Relaxed point defects in Rb2SbH (I4mm)

Each is one defect in a periodic cell, named by the atoms that it adds and removes. Nearby atoms may have rearranged, and its site needn't be the most stable one. Unless it was free, the lattice is the bulk crystal's, which may come from another functional.

Sb in place of one Rb atom (H12Rb23Sb13, charge -4), relaxed in r2SCAN+rVV10:
48
Lattice="0 -12.5428 0 3.1357 -3.1357 12.465 -12.5428 -6.2714 0" pbc="T T T"
Sb -6.255 -6.257 0.021
H 0.001 -12.267 1.191
H -5.967 -12.47 1.673
H -5.971 -6.222 1.736
Rb -0.02 -3.123 1.822
Rb -2.478 -6.965 1.901
Rb -10.186 -13.236 1.956
Rb -2.796 -12.177 2.028
Sb -0.006 -9.814 2.015
Rb -6.178 -15.639 2.116
Rb -6.485 -9.403 2.114
Rb -9.788 -5.932 2.168
H -0.02 -8.349 3.066
Sb -3.033 -3.101 4.043
Sb -9.57 -9.301 4.116
Sb -9.045 -15.696 4.542
Sb -3.585 -9.409 4.464
Rb -0.046 -9.478 5.672
H -2.997 -15.521 5.801
H -9.606 -9.237 5.878
Rb -9.333 -12.505 6.108
Rb -3.264 -6.248 6.119
Rb -0.031 -3.004 6.106
H -8.567 -15.528 6.229
Rb -3.126 -12.488 6.166
H -4.021 -9.446 6.166
Rb -5.9 -15.61 6.383
Rb -6.677 -9.234 6.386
Rb -9.373 -18.673 6.518
Sb -0.128 -6.16 7.973
Sb -0.09 -12.507 8.231
Sb -6.087 -12.35 8.231
Sb -6.142 -18.73 8.42
H 0.071 -6.234 9.71
Rb -9.435 -12.465 9.899
H -6.41 -12.503 9.938
H -0.002 -12.478 9.976
Rb 0.058 -9.27 10.114
H -6.327 -18.64 10.151
Rb -0.015 -15.656 10.252
Rb -6.327 -15.488 10.377
Rb -3.083 -12.471 10.43
Rb -6.183 -9.326 10.45
Rb -3.008 -6.247 10.404
Rb -9.423 -18.663 10.851
Sb -9.46 -15.239 11.977
Sb -9.404 -9.737 12.003
Sb -3.158 -15.662 12.429

Sb in place of one Rb atom (H12Rb23Sb13, charge +3, atomic moments summing to 0.4 μB), relaxed in r2SCAN+rVV10:
48
Lattice="0 -12.5428 0 3.1357 -3.1357 12.465 -12.5428 -6.2714 0" pbc="T T T"
Sb -6.238 -6.217 0.002
Sb -0.031 -11.861 0.235
Sb -0.064 -7.216 0.531
H -0.085 -12.859 1.657
H -6.331 -12.46 1.728
H -6.342 -6.214 1.755
H 0.125 -6.218 1.944
Rb -6.395 -15.637 2.001
Rb -6.19 -9.378 1.99
Rb -9.359 -6.25 2.024
Rb -9.329 -12.523 2.066
Rb -3.262 -12.501 2.065
Sb -0.048 -9.556 2.195
Rb -3.3 -6.214 2.176
Rb -0.032 -3.19 2.311
Sb -10.053 -15.558 3.742
Sb -2.561 -9.274 3.796
Sb -3.227 -15.609 4.129
Sb -9.334 -9.413 4.079
H -10.607 -16.894 4.701
H -2.035 -10.61 4.773
H -9.509 -9.465 5.822
H -3.067 -15.674 5.872
Rb -9.414 -18.922 6.214
Rb -9.509 -12.513 6.229
Rb -6.287 -9.395 6.234
Rb -6.26 -15.597 6.26
Rb -2.987 -6.144 6.312
Rb 0.022 -3.054 6.332
Rb -3.126 -12.65 6.389
Rb -0.016 -9.214 6.502
Sb -6.224 -6.215 8.174
Sb -6.336 -12.467 8.304
Sb 0.033 -12.403 8.303
Sb 0.074 -6.136 8.477
H -6.241 -18.751 9.923
Rb -9.337 -18.784 10.149
H -6.3 -12.516 10.057
H 0.082 -12.441 10.053
H 0.009 -6.015 10.222
Rb -9.375 -11.903 10.26
Rb -6.331 -15.678 10.369
Rb -0.13 -15.446 10.442
Rb -3.159 -12.45 10.403
Rb -6.127 -9.237 10.357
Rb -3.125 -6.199 10.405
Rb 0.069 -9.364 10.511
Sb -3.211 -15.627 12.437

Sb in place of one Rb atom (H12Rb23Sb13, charge +1, atomic moments summing to 0.4 μB), relaxed in r2SCAN+rVV10:
48
Lattice="0 -12.5428 0 3.1357 -3.1357 12.465 -12.5428 -6.2714 0" pbc="T T T"
Sb -0.193 -6.822 0.227
Sb -0.214 -11.929 0.272
H -6.388 -12.52 1.678
H -6.383 -6.295 1.676
H 0.064 -6.025 1.748
H 0.004 -12.777 1.773
Rb -6.426 -9.406 1.904
Rb -3.368 -12.642 2.031
Sb -0.645 -9.388 1.951
Rb -3.358 -6.208 2.013
Rb -6.266 -15.685 2.086
Rb 0.012 -3.138 2.146
Rb -9.502 -12.817 2.155
Rb -9.51 -5.982 2.16
Sb -3.104 -9.426 3.731
Sb -9.382 -9.401 4.043
Sb -3.066 -3.15 4.122
Sb -9.167 -15.653 4.357
H -2.552 -9.414 5.407
H -9.495 -9.401 5.791
H -3.007 -15.676 5.869
Rb 0.186 -9.409 5.946
H -8.911 -15.67 6.089
Rb -9.335 -18.838 6.2
Rb -9.349 -12.497 6.222
Rb -3.097 -12.509 6.188
Rb -6.261 -9.418 6.167
Rb -3.053 -6.324 6.186
Rb 0.063 -3.144 6.244
Rb -6.062 -15.664 6.311
Sb 0.024 -12.533 8.224
Sb -6.309 -12.525 8.346
Sb -6.227 -6.296 8.258
Sb 0.04 -6.279 8.281
H -6.168 -18.917 10.006
H -0.033 -12.502 9.976
H -0.058 -6.308 10.033
H -6.153 -12.393 10.086
Rb -9.391 -18.802 10.225
Rb -9.458 -12.622 10.335
Rb -3.141 -12.548 10.337
Rb -0.132 -9.446 10.287
Rb -6.38 -15.738 10.392
Rb -0.107 -15.63 10.355
Rb -6.395 -9.362 10.403
Rb -3.138 -6.275 10.362
Sb -3.275 -15.711 12.394
Sb -3.281 -9.384 12.392

Sb in place of one Rb atom (H12Rb23Sb13, charge -1, atomic moments summing to 0.4 μB), relaxed in r2SCAN+rVV10:
48
Lattice="0 -12.5428 0 3.1357 -3.1357 12.465 -12.5428 -6.2714 0" pbc="T T T"
H -0.015 -12.603 1.452
H -6.155 -12.505 1.696
Sb -0.012 -8.401 1.726
H -6.241 -6.25 1.698
Rb -2.925 -12.261 1.979
Rb -6.366 -9.341 2.049
Rb -9.632 -5.978 2.009
Rb 0 -3.175 2.043
Rb -6.188 -15.61 2.054
Rb -9.434 -12.585 2.134
Rb -3.134 -6.324 2.109
H 0.01 -7.421 3.188
Sb -3.089 -15.613 4.08
Sb -9.457 -9.303 4.09
Sb -9.198 -15.63 4.243
Sb -3.339 -9.38 4.224
H -3.058 -15.639 5.833
H -9.508 -9.342 5.842
Rb 0.006 -9.336 5.76
H -8.994 -15.668 5.988
H -3.583 -9.486 5.962
Rb -9.389 -12.502 6.195
Rb -3.164 -12.495 6.189
Rb -3.159 -6.262 6.209
Rb -0.002 -3.135 6.168
Rb -9.375 -18.728 6.267
Rb -6.12 -15.696 6.252
Rb -6.418 -9.397 6.253
Sb -0.015 -12.561 8.2
Sb -0.018 -6.314 8.176
Sb -6.26 -12.582 8.281
Sb -6.246 -6.293 8.323
H 0.028 -6.325 9.926
H -6.302 -12.546 10.03
H 0.002 -12.535 9.951
H -6.28 -18.83 10.072
Rb 0.024 -9.464 10.212
Rb -0.026 -15.726 10.276
Rb -9.428 -12.781 10.261
Rb -6.229 -9.458 10.344
Rb -6.306 -15.729 10.378
Rb -3.115 -12.523 10.356
Rb -3.094 -6.256 10.371
Rb -9.426 -18.916 10.521
Sb -9.412 -9.729 12.194
Sb -3.147 -15.623 12.419
Sb -3.119 -9.356 12.417
Sb 3.109 -9.409 12.384

Sb in place of one H atom (H11Rb24Sb13, charge +2), loosely relaxed in r2SCAN+rVV10:
48
Lattice="0 -12.5428 0 3.1357 -3.1357 12.465 -12.5428 -6.2714 0" pbc="T T T"
Sb -6.227 -12.54 0.019
Sb -12.136 -18.858 0.81
H -5.913 -6.229 1.423
Rb -8.663 -6.449 1.609
H 0.116 -6.257 1.678
H -6.234 -12.536 1.775
Rb -6.286 -15.744 1.896
Rb -9.436 -12.442 1.904
Rb -6.096 -9.361 1.887
Rb -0.382 -9.17 2.043
Rb -3.092 -6.26 2.08
Rb -0.472 -3.39 2.057
Rb -3.151 -12.541 2.281
Sb 0.882 -12.612 3.578
Sb -9.877 -16.49 3.794
Sb -9.903 -8.85 3.846
Sb -3.417 -15.692 4.198
Sb -3.277 -9.348 4.212
H -9.794 -16.321 5.538
H -9.814 -9.017 5.593
H -3.38 -15.72 5.945
H -3.289 -9.305 5.958
Rb -6.48 -15.744 6.238
Rb -6.352 -9.272 6.199
Rb -3.127 -12.522 6.251
Rb -9.523 -12.214 6.286
Rb -0.193 -9.514 6.308
Rb -3.159 -6.239 6.258
Rb -0.321 -3.001 6.284
Rb -9.4 -18.911 6.614
Sb -6.327 -12.494 8.168
Sb 0.084 -6.178 8.245
Sb -6.243 -18.807 8.361
Sb 0.066 -12.61 8.433
H -6.446 -12.524 9.915
H 0.138 -6.291 9.992
H -6.184 -18.811 10.108
H -0.059 -12.502 10.176
Rb 0.312 -9.385 10.217
Rb -6.197 -15.635 10.299
Rb -3.131 -12.597 10.287
Rb -6.081 -9.409 10.309
Rb -3.029 -6.201 10.301
Rb 0.087 -15.695 10.512
Rb -9.316 -12.411 10.521
Rb -9.261 -18.975 10.625
Sb -2.697 -9.408 12.135
Sb -9.309 -15.678 12.389

Sb in place of one H atom (H11Rb24Sb13, charge -2), loosely relaxed in r2SCAN+rVV10:
48
Lattice="0 -12.5428 0 3.1357 -3.1357 12.465 -12.5428 -6.2714 0" pbc="T T T"
Sb -0.004 -12.551 0.491
H -6.326 -12.555 1.619
H -6.192 -6.262 1.615
H -0.024 -6.275 1.628
Rb -6.271 -15.68 2.004
Rb -9.407 -12.535 2.011
Rb -6.272 -9.403 1.997
Rb -3.134 -6.287 1.99
Rb -3.258 -12.548 2.163
Rb 0.013 -9.296 2.16
Rb -9.283 -6.274 2.196
Rb -0.009 -3.254 2.187
Sb 0.004 -12.544 3.483
Sb -9.179 -15.436 4.104
Sb -9.185 -9.628 4.115
Sb -3.35 -9.187 4.101
Sb -3.354 -3.379 4.103
H -9.41 -15.689 5.824
H -3.136 -15.671 5.826
H -9.414 -9.381 5.835
H -3.142 -9.424 5.827
Rb -9.561 -18.814 5.949
Rb -2.95 -12.546 5.898
Rb 0.015 -9.59 5.896
Rb 0.004 -2.981 5.942
Rb -6.265 -15.67 6.305
Rb -9.36 -12.531 6.322
Rb -6.259 -9.413 6.317
Rb -3.187 -6.286 6.291
Sb 0.034 -12.572 8.259
Sb 0.022 -6.216 8.257
Sb -6.36 -18.846 8.362
Sb -6.259 -12.504 8.375
H 0.008 -12.542 10.013
H -0.004 -6.271 10.015
H -6.358 -18.801 10.119
H -6.187 -12.548 10.13
Rb 0.053 -9.392 10.224
Rb -3.089 -12.542 10.28
Rb -3.141 -6.271 10.327
Rb -6.323 -15.677 10.354
Rb -9.452 -18.972 10.494
Rb 0.12 -15.677 10.46
Rb -9.406 -12.384 10.553
Rb -6.405 -9.399 10.58
Sb -9.422 -15.689 12.347
Sb -3.163 -15.676 12.337
Sb -3.084 -9.411 12.333

Sb in place of one H atom (H11Rb24Sb13, charge -4), loosely relaxed in r2SCAN+rVV10:
48
Lattice="0 -12.5428 0 3.1357 -3.1357 12.465 -12.5428 -6.2714 0" pbc="T T T"
Sb -0.049 -12.516 0.416
H -6.286 -12.566 1.641
H -6.142 -6.313 1.638
H 0.007 -6.319 1.666
Rb -6.279 -15.671 1.993
Rb -9.414 -12.538 2
Rb -6.265 -9.4 1.967
Rb -3.146 -6.291 1.965
Rb -3.171 -12.539 2.142
Rb -0.005 -9.388 2.148
Rb -9.347 -6.281 2.201
Rb -0.002 -3.197 2.191
Sb 0.022 -12.571 3.707
Sb -9.189 -15.416 4.116
Sb -9.158 -9.64 4.096
Sb -3.367 -9.185 4.095
Sb -3.364 -3.384 4.09
H -9.408 -15.701 5.842
H -3.139 -15.687 5.826
H -9.42 -9.361 5.824
H -3.136 -9.416 5.835
Rb -2.956 -12.541 5.948
Rb 0.007 -9.581 5.944
Rb -9.56 -18.828 6.01
Rb 0.015 -2.989 6.001
Rb -6.258 -15.675 6.31
Rb -3.175 -6.284 6.3
Rb -9.337 -12.517 6.359
Rb -6.26 -9.406 6.352
Sb 0.015 -12.554 8.238
Sb 0.026 -6.283 8.216
Sb -6.326 -18.814 8.329
Sb -6.2 -12.547 8.33
H -0.037 -12.516 10.032
H -0.018 -6.25 9.975
H -6.383 -18.787 10.086
H -6.179 -12.542 10.09
Rb 0.036 -9.421 10.227
Rb -3.06 -12.531 10.274
Rb -3.122 -6.266 10.304
Rb -6.326 -15.668 10.355
Rb 0.146 -15.649 10.406
Rb -9.49 -18.986 10.453
Rb -9.407 -12.373 10.497
Rb -6.436 -9.394 10.514
Sb -3.183 -15.671 12.346
Sb -3.144 -9.366 12.35
Sb 3.102 -9.39 12.375

Sb in place of one H atom (H11Rb24Sb13, charge +1, atomic moments summing to 0.4 μB), relaxed in r2SCAN+rVV10:
48
Lattice="0 -12.5428 0 3.1357 -3.1357 12.465 -12.5428 -6.2714 0" pbc="T T T"
Sb -12.268 -18.504 0.607
H -6.102 -6.259 1.603
H 0.063 -6.016 1.619
H -6.278 -12.629 1.709
Rb -6.314 -15.777 1.931
Rb -9.427 -12.676 1.927
Rb -0.461 -8.854 1.938
Rb -6.199 -9.538 2.044
Rb -8.927 -6.869 1.989
Rb -3.139 -6.095 2.037
Rb -3.18 -12.463 2.219
Rb 0.005 -3.104 2.251
Sb 0.538 -11.965 3.367
Sb -9.876 -16.22 3.673
Sb -3.259 -15.604 4.145
Sb -9.358 -9.787 4.184
Sb -3.275 -9.249 4.173
H -9.85 -16.17 5.43
H -3.226 -15.657 5.895
H -9.273 -9.711 5.928
H -3.232 -9.264 5.921
Rb -9.476 -19.112 6.224
Rb -6.309 -15.705 6.244
Rb -3.091 -12.478 6.224
Rb -0.188 -9.444 6.249
Rb -3.149 -6.181 6.239
Rb -0.037 -3.081 6.21
Rb -9.463 -12.757 6.289
Rb -6.295 -9.44 6.28
Sb 0.044 -12.553 8.33
Sb -6.29 -12.508 8.293
Sb -6.306 -6.278 8.259
Sb 0.041 -6.18 8.288
H -6.296 -18.705 10.006
H -6.327 -12.675 10.035
H -0.034 -6.324 10.03
H 0.009 -12.5 10.082
Rb -6.231 -15.652 10.335
Rb -3.125 -12.597 10.343
Rb 0.109 -9.358 10.292
Rb -3.114 -6.291 10.298
Rb -9.346 -18.72 10.432
Rb -6.236 -9.317 10.447
Rb 0.086 -15.638 10.471
Rb -9.373 -12.231 10.456
Sb -9.37 -15.367 12.332
Sb -2.963 -9.491 12.318
Sb -3.088 -15.757 12.422

Sb in place of one H atom (H11Rb24Sb13, charge -1, atomic moments summing to 0.4 μB), loosely relaxed in r2SCAN+rVV10:
48
Lattice="0 -12.5428 0 3.1357 -3.1357 12.465 -12.5428 -6.2714 0" pbc="T T T"
Sb -0.001 -12.545 0.506
H -6.341 -12.556 1.636
H -6.17 -6.255 1.636
H -0.042 -6.269 1.619
Rb -6.267 -15.674 2.004
Rb -9.407 -12.448 2.018
Rb -6.268 -9.399 2.023
Rb -3.138 -6.372 2
Rb -3.327 -12.694 2.147
Rb 0.134 -9.222 2.144
Rb -9.213 -6.129 2.174
Rb -0.112 -3.313 2.164
Sb -0.007 -12.538 3.377
Sb -9.172 -15.369 4.126
Sb -9.326 -9.422 4.102
Sb -3.202 -9.401 4.085
Sb -3.353 -3.452 4.123
H -9.416 -15.674 5.833
H -3.131 -15.7 5.836
H -3.149 -9.436 5.838
H -9.408 -9.366 5.851
Rb -9.53 -18.737 6.036
Rb -2.985 -12.634 6.01
Rb 0.068 -9.549 5.998
Rb -0.042 -3.019 6.028
Rb -6.254 -9.42 6.245
Rb -6.262 -15.672 6.304
Rb -9.368 -12.445 6.292
Rb -3.168 -6.381 6.263
Sb 0.024 -6.225 8.249
Sb -6.354 -18.855 8.318
Sb 0.036 -12.578 8.28
Sb -6.261 -12.499 8.343
H -0.004 -12.529 10.033
H -0.021 -6.283 10.004
H -6.354 -18.829 10.073
H -6.16 -12.532 10.093
Rb 0.031 -9.386 10.248
Rb -6.317 -15.684 10.333
Rb -3.105 -12.531 10.304
Rb -3.148 -6.262 10.322
Rb -9.436 -18.955 10.47
Rb 0.089 -15.685 10.453
Rb -9.411 -12.404 10.505
Rb -6.376 -9.399 10.535
Sb -9.418 -15.68 12.335
Sb -3.179 -15.667 12.352
Sb -3.09 -9.406 12.352

Sb in place of one H atom (H11Rb24Sb13, charge -3, atomic moments summing to 0.3 μB), loosely relaxed in r2SCAN+rVV10:
48
Lattice="0 -12.5428 0 3.1357 -3.1357 12.465 -12.5428 -6.2714 0" pbc="T T T"
Sb -0.037 -12.525 0.412
H -6.292 -12.564 1.632
H -6.148 -6.302 1.63
H -0.003 -6.309 1.655
Rb -6.281 -15.67 2.001
Rb -9.422 -12.536 2.011
Rb -6.27 -9.401 1.985
Rb -3.135 -6.288 1.98
Rb -3.171 -12.548 2.14
Rb 0.004 -9.387 2.144
Rb -9.352 -6.275 2.201
Rb -0.002 -3.191 2.193
Sb 0.015 -12.565 3.699
Sb -9.183 -15.42 4.11
Sb -9.167 -9.638 4.101
Sb -3.366 -9.182 4.087
Sb -3.362 -3.388 4.085
H -9.416 -15.713 5.824
H -3.129 -15.674 5.806
H -9.428 -9.351 5.814
H -3.129 -9.429 5.809
Rb -2.956 -12.544 5.93
Rb 0.01 -9.585 5.933
Rb -9.567 -18.829 5.996
Rb 0.018 -2.983 5.99
Rb -6.26 -15.672 6.29
Rb -9.347 -12.51 6.344
Rb -6.272 -9.408 6.331
Rb -3.18 -6.287 6.28
Sb 0.003 -6.278 8.233
Sb -6.32 -18.802 8.34
Sb -6.201 -12.549 8.346
Sb 0 -12.542 8.264
H -0.017 -6.25 9.99
H -6.381 -18.788 10.095
H -6.177 -12.543 10.103
H -0.028 -12.522 10.051
Rb 0.044 -9.417 10.241
Rb -3.069 -12.531 10.289
Rb -3.126 -6.265 10.319
Rb -6.33 -15.672 10.36
Rb 0.163 -15.66 10.413
Rb -9.473 -18.998 10.458
Rb -9.406 -12.357 10.51
Rb -6.45 -9.397 10.529
Sb -3.172 -15.675 12.347
Sb -3.118 -9.384 12.348
Sb -9.425 -15.673 12.369

H in place of one Rb atom (H13Rb23Sb12, charge -2), loosely relaxed in r2SCAN+rVV10:
48
Lattice="0 -12.5428 0 3.1357 -3.1357 12.465 -12.5428 -6.2714 0" pbc="T T T"
Sb -6.26 -12.596 0.056
Sb -12.292 -6.504 0.076
H -2.491 -9.47 0.968
H 0.104 -7.317 1.033
H 0.176 -12.108 1.693
H -6.083 -6.265 1.705
H -6.222 -12.54 1.802
Rb -2.985 -6.668 1.944
Rb -6.002 -15.709 2.098
Rb -9.358 -12.525 2.132
Rb -2.997 -12.222 2.079
Rb -6.062 -9.39 2.095
Rb -9.239 -6.321 2.173
Rb 0.047 -3.105 2.337
Rb -0.076 -9.49 2.814
Sb -9.08 -15.689 4.11
Sb -3.011 -15.634 4.254
Sb -9.378 -9.391 4.253
Sb -3.28 -9.374 4.49
H -9.325 -15.688 5.835
H -3.125 -15.608 6.005
H -9.32 -9.431 5.999
H -3.467 -9.354 6.233
Rb -6.135 -15.643 6.29
Rb -9.468 -12.69 6.297
Rb -9.462 -18.647 6.423
Rb -2.993 -12.453 6.378
Rb -6.381 -9.409 6.374
Rb -2.944 -6.276 6.382
Rb 0.093 -3.096 6.369
Sb -6.162 -6.247 8.322
Sb 0.03 -12.618 8.448
Sb -6.224 -12.528 8.378
Sb 0.11 -6.114 8.467
H -6.721 -18.747 9.978
H -6.261 -12.598 10.127
H -0.1 -12.694 10.181
Rb 0.091 -9.384 10.196
H 0.113 -6.064 10.219
Rb -6.206 -15.72 10.367
Rb -6.193 -9.315 10.383
Rb -3.098 -12.559 10.492
Rb -9.312 -12.504 10.473
Rb -3.035 -6.241 10.455
Rb 0.125 -15.599 10.648
Rb 2.739 -12.494 11.144
Sb -3.093 -9.368 12.426
Sb -9.258 -15.345 12.45

H in place of one Rb atom (H13Rb23Sb12, charge +1, atomic moments summing to 0.4 μB), relaxed in r2SCAN+rVV10:
48
Lattice="0 -12.5428 0 3.1357 -3.1357 12.465 -12.5428 -6.2714 0" pbc="T T T"
H -0.029 -11.603 1.057
H -0.011 -6.485 1.54
H -6.258 -12.575 1.694
H -6.286 -6.231 1.731
Rb -6.117 -15.665 1.914
Rb -9.483 -12.624 1.939
Rb -3.007 -12.425 2.031
Rb -3.082 -6.456 2.016
Rb -9.587 -6.377 1.96
Rb -6.344 -9.435 2.053
Rb -0.071 -3.264 2.061
H -10.552 -14.659 4.148
Sb -9.494 -9.462 4.074
Sb -3.167 -3.166 4.066
Sb -9.287 -15.839 4.165
Sb -3.275 -9.446 4.187
H -3.07 -15.723 5.816
H -8.972 -15.481 5.834
H -9.516 -9.505 5.826
H -3.468 -9.429 5.931
Rb -0.123 -9.523 6.091
Rb -3.202 -12.572 6.209
Rb -9.44 -12.515 6.206
Rb -6.403 -9.405 6.212
Rb -3.233 -6.301 6.187
Rb -0.075 -3.182 6.18
Rb -6.081 -15.677 6.306
Rb -9.518 -19.011 6.376
Sb -6.317 -12.555 8.237
Sb -0.07 -6.356 8.152
Sb -6.355 -18.82 8.264
Sb -0.103 -12.589 8.274
H -0.007 -6.382 9.9
H -6.398 -18.709 10.007
H -0.08 -12.585 10.021
H -6.385 -12.521 9.983
Rb -9.48 -12.562 10.234
Rb -0.086 -15.762 10.268
Rb -6.299 -15.677 10.317
Rb -6.288 -9.415 10.279
Rb -0.104 -9.436 10.297
Rb -3.192 -6.304 10.316
Rb -3.207 -12.549 10.381
Rb -9.502 -18.915 10.618
Sb -9.449 -9.686 12.279
Sb 3.089 -9.327 12.288
Sb -3.148 -15.684 12.409
Sb -3.21 -9.429 12.448

H in place of one Sb atom (H13Rb24Sb11, charge -2), relaxed in r2SCAN+rVV10:
48
Lattice="0 -12.5428 0 3.1357 -3.1357 12.465 -12.5428 -6.2714 0" pbc="T T T"
H -10.587 -8.242 0.023
H -6.176 -12.49 1.69
H -6.286 -6.282 1.7
H -0.026 -6.179 1.724
Rb -6.3 -15.62 2.035
Rb -9.48 -12.459 2.007
Rb -2.904 -12.483 2.034
Rb -6.335 -9.33 1.98
Rb -9.761 -6.333 1.991
Rb -3.169 -6.244 2.016
Rb 0.056 -2.791 1.99
Rb -0.055 -9.651 2.058
H -0.052 -12.493 3.114
Sb -9.365 -15.565 4.077
Sb -9.341 -9.453 4.142
Sb -3.26 -9.274 4.123
Sb -3.251 -3.184 4.083
H -9.45 -15.689 5.832
H -3.139 -15.639 5.841
H -9.38 -9.439 5.898
H -3.238 -9.316 5.888
Rb -9.524 -18.789 6.044
Rb -3.151 -12.502 6.029
Rb -0.043 -9.384 6.044
Rb -0.021 -3.01 6.029
Rb -6.312 -15.693 6.219
Rb -3.202 -6.217 6.233
Rb -9.399 -12.527 6.275
Rb -6.306 -9.394 6.286
Sb -6.232 -12.575 8.22
Sb -0.113 -12.418 8.167
Sb -0.051 -6.234 8.224
Sb -6.323 -18.791 8.288
H -0.03 -12.506 9.91
H -6.419 -18.83 10.032
H -6.242 -12.548 9.96
H 0.047 -6.154 9.968
Rb -0.09 -15.577 10.215
Rb -9.529 -18.752 10.257
Rb -6.319 -15.619 10.405
Rb -3.193 -12.45 10.37
Rb -0.046 -9.32 10.354
Rb -3.183 -6.24 10.354
Rb -9.333 -12.355 10.521
Rb -6.515 -9.5 10.501
Sb -3.149 -15.639 12.41
Sb 3.044 -9.448 12.444
Sb -3.202 -9.286 12.421

H in place of one Sb atom (H13Rb24Sb11, charge +1, atomic moments summing to 0.2 μB), loosely relaxed in r2SCAN+rVV10:
48
Lattice="0 -12.5428 0 3.1357 -3.1357 12.465 -12.5428 -6.2714 0" pbc="T T T"
H -6.293 -12.542 1.631
H -6.265 -6.278 1.631
H 0.013 -6.259 1.625
Rb -6.275 -15.672 1.979
Rb -9.362 -12.549 1.953
Rb -6.268 -9.401 1.965
Rb -3.188 -6.272 1.98
Rb -3.243 -12.54 2.094
Rb -0.007 -9.264 2.091
Rb -9.306 -6.263 2.064
Rb -0.016 -3.256 2.059
H 0.05 -12.541 2.35
H 0.051 -12.567 3.118
Sb -9.406 -15.677 4.037
Sb -9.417 -9.412 4.002
Sb -3.133 -9.405 4.047
Sb -3.142 -3.141 4.042
H -9.46 -15.723 5.784
H -3.079 -15.635 5.789
H -9.449 -9.376 5.751
H -3.116 -9.433 5.795
Rb -9.414 -18.828 6.134
Rb -6.279 -15.681 6.135
Rb -9.413 -12.531 6.085
Rb -6.288 -9.406 6.085
Rb -3.135 -6.27 6.144
Rb 0.007 -3.131 6.14
Rb -3.134 -12.541 6.181
Rb 0.003 -9.411 6.187
Sb -6.273 -12.546 8.182
Sb 0.002 -12.542 8.216
Sb -6.268 -6.272 8.191
Sb -0.002 -6.269 8.199
H -6.292 -18.844 9.944
H -6.315 -12.515 9.935
H 0.038 -12.572 9.967
H 0.031 -6.259 9.951
Rb -9.398 -18.727 10.2
Rb -0.053 -15.679 10.209
Rb -9.404 -12.635 10.17
Rb -6.206 -9.408 10.172
Rb -6.222 -15.676 10.282
Rb -3.141 -12.541 10.299
Rb -0.051 -9.399 10.305
Rb -3.135 -6.267 10.292
Sb -9.407 -15.681 12.338
Sb -3.086 -15.678 12.347
Sb -3.185 -9.399 12.347

H in place of one Sb atom (H13Rb24Sb11, charge -1, atomic moments summing to 0.3 μB), relaxed in r2SCAN+rVV10:
48
Lattice="0 -12.5428 0 3.1357 -3.1357 12.465 -12.5428 -6.2714 0" pbc="T T T"
H -6.187 -12.492 1.718
H -6.34 -6.255 1.716
H -0.02 -6.144 1.71
Rb -9.469 -12.487 2.043
Rb -6.325 -9.337 2.043
Rb -9.788 -6.345 1.972
Rb 0.061 -2.761 1.971
Rb -6.315 -15.643 2.063
Rb -2.959 -12.47 2.116
Rb -0.073 -9.59 2.133
Rb -3.131 -6.239 2.053
H -0.116 -12.433 2.5
Sb -9.405 -15.605 4.108
Sb -9.383 -9.435 4.145
Sb -3.206 -3.151 4.101
Sb -3.24 -9.291 4.168
H -9.469 -15.664 5.86
H -3.129 -15.61 5.852
H -9.384 -9.445 5.899
H -3.21 -9.352 5.922
Rb -9.468 -18.791 6.091
Rb -3.148 -12.507 6.125
Rb -0.018 -3.08 6.087
Rb -6.306 -15.706 6.205
Rb -9.408 -12.524 6.246
Rb -0.04 -9.335 6.159
Rb -3.194 -6.211 6.248
Rb -6.311 -9.4 6.264
Sb -6.224 -12.61 8.21
Sb -0.087 -12.428 8.171
Sb -6.323 -18.819 8.298
Sb -0.023 -6.23 8.265
H -0.03 -12.504 9.919
H -6.382 -18.826 10.048
H -6.232 -12.58 9.955
H 0.023 -6.181 10.014
Rb -9.514 -18.696 10.219
Rb -0.119 -15.579 10.193
Rb -6.273 -15.654 10.399
Rb -9.28 -12.488 10.443
Rb -3.16 -12.468 10.378
Rb -6.415 -9.547 10.447
Rb -0.049 -9.329 10.369
Rb -3.191 -6.253 10.375
Sb -3.106 -15.645 12.438
H -7.735 -11.118 12.356
Sb 3.088 -9.479 12.441
Sb -3.188 -9.316 12.436
